Relaxed point defects in Ca2Pt (P-62m)

Each is one defect in a periodic cell, named by the atoms that it adds and removes. Nearby atoms may have rearranged, and its site needn't be the most stable one. Unless it was free, the lattice is the bulk crystal's, which may come from another functional.

One interstitial H atom (Ca12HPt6), relaxed in r2SCAN with the lattice free:
19
Lattice="7.7637 0.0206 0 3.864 -6.7339 0 0 0 -8.9046" pbc="T T T"
Pt 3.937 -6.634 -8.904
Ca 7.05 -6.598 -8.904
H 4.824 -5.099 -8.904
Ca 2.412 -3.92 -8.904
Ca 6.161 -2.782 -8.904
Ca 9.655 -6.709 -6.718
Pt 7.783 -4.461 -6.663
Pt 3.897 -2.217 -6.663
Ca 1.014 -1.72 -6.718
Ca 4.904 -4.96 -6.56
Ca 9.977 -3.961 -4.451
Ca 6.21 -2.698 -4.451
Ca 3.232 -0.067 -4.451
Pt 7.76 -0.012 -4.451
Ca 4.904 -4.96 -2.343
Ca 9.655 -6.709 -2.184
Pt 7.783 -4.461 -2.24
Pt 3.897 -2.217 -2.24
Ca 1.014 -1.72 -2.184
